Relaxed structures from a DFT study of these cases:
- the reaction O-H* + HfCl4 → O-HfCl3* + HCl on amorphous Ta2O5 with 4.7 OH per nm²
- the reaction HfCl4 → HfCl3* + Cl* on amorphous Ta2O5 with 4.7 OH per nm²
- HfCl4 adsorbed on amorphous Ta2O5 with 4.7 OH per nm²

They can include metastable forms and reference structures, such as a clean host or a free molecule. Learned potentials proposed many of the starting structures, and made any amorphous part.

A slab (Cl3H11HfO66Ta24), relaxed in r2SCAN+rVV10 with the first 49 atoms held:
105
Lattice="11.1278 0 0 -0.443 11.4116 0 0 0 30" pbc="T T F"
H 3.724 9.519 6
H 2.882 7.387 6.176
O 2.842 9.295 6.318
O 2.924 6.495 6.567
H 0.595 9.244 6.573
H 1.854 0.684 7.546
O 0.745 9.534 7.479
H 6.773 5.905 7.679
O 9.882 7.999 7.74
O 7.698 6.181 7.752
O 4.599 10.291 7.785
O 2.536 0.328 8.125
O 4.84 5.154 8.054
Ta 2.679 9.712 8.248
Ta 3.183 6.081 8.387
O 7.596 0.341 8.471
O 9.711 10.951 8.577
H 5.228 4.593 8.747
O 1.61 5.16 8.701
O 10.525 2.332 8.774
O 10.202 5.142 8.752
Ta 9.133 6.652 8.841
O 3.209 7.957 8.753
Ta 5.841 0.005 9.033
O 1.934 2.64 8.963
Ta 10.502 9.309 9.037
O 4.866 1.625 9.154
Ta 9.224 1.087 9.33
Ta 0.371 3.85 9.551
O 7.918 2.576 9.663
O 1.227 9.525 9.707
Ta 3.028 1.444 9.814
O 8.508 8.423 9.819
O 3.427 10.754 9.916
O -0.254 7.551 10.129
O 3.652 5.793 10.381
O 8.093 5.995 10.474
O 5.946 4.169 10.618
O 5.814 10.594 10.649
Ta 7.89 4.029 10.814
O 9.86 3.814 10.904
O 9.649 0.663 11.041
O 5.704 8.032 10.97
O 10.435 9.963 11.014
O 1.763 1.004 11.234
O 3.557 2.826 11.165
O 1.224 3.877 11.188
Ta 7.494 7.897 11.373
O 2.809 8.551 11.393
Ta 4.351 4.612 11.543
Ta 0.808 8.476 11.517
Ta 4.381 9.507 11.624
Ta 0.217 0.004 12.238
O 1.189 6.731 12.303
O 7.688 9.418 12.454
O 3.814 11.202 12.526
O -0.062 2.022 12.581
O 7.998 3.546 12.586
Ta 1.952 2.683 12.701
O 10.199 8.074 12.722
O 0.971 9.975 12.733
O 2.935 4.582 12.94
O 5.386 5.502 12.892
O 7.704 6.825 13.006
Ta 9.997 3.559 13.054
O 10.068 5.421 13.15
O 4.749 8.926 13.354
O 1.647 0.856 13.749
O 3.571 2.296 13.672
O 9.679 11.113 13.693
Ta 1.698 5.798 13.82
O 0.828 3.872 13.853
Ta 3.517 0.388 14.094
Ta 9.65 7.052 14.131
O 3.033 7.027 14.189
Ta 8.154 10.175 14.157
O 6.648 11.281 14.253
Ta 6.482 5.954 14.358
O 9.341 3.161 14.75
O 8.578 8.487 14.928
O 2.894 10.049 14.926
O 0.241 6.861 14.98
O 6.379 4.274 15.235
O 8.319 5.763 15.193
Ta 3.922 8.482 15.157
O 5.535 7.166 15.336
O 4.828 0.802 15.481
O 2.035 5.238 15.848
Ta 6.556 0.401 16.1
Ta 8.07 3.884 16.061
H 1.618 4.39 16.061
O 5.318 9.631 16.139
O 7.419 2.053 16.223
O 7.956 10.721 16.173
H 6.023 9.055 16.461
O 2.793 7.902 16.603
H 8.413 10.294 16.907
Hf 1.223 6.828 16.987
Cl 10.387 4.586 17.103
Cl 10.672 8.441 17.556
O 7.606 4.332 17.829
O 6.326 0.152 17.962
H 5.493 10.854 18.472
H 8.187 4.535 18.566
Cl 1.792 5.993 19.094
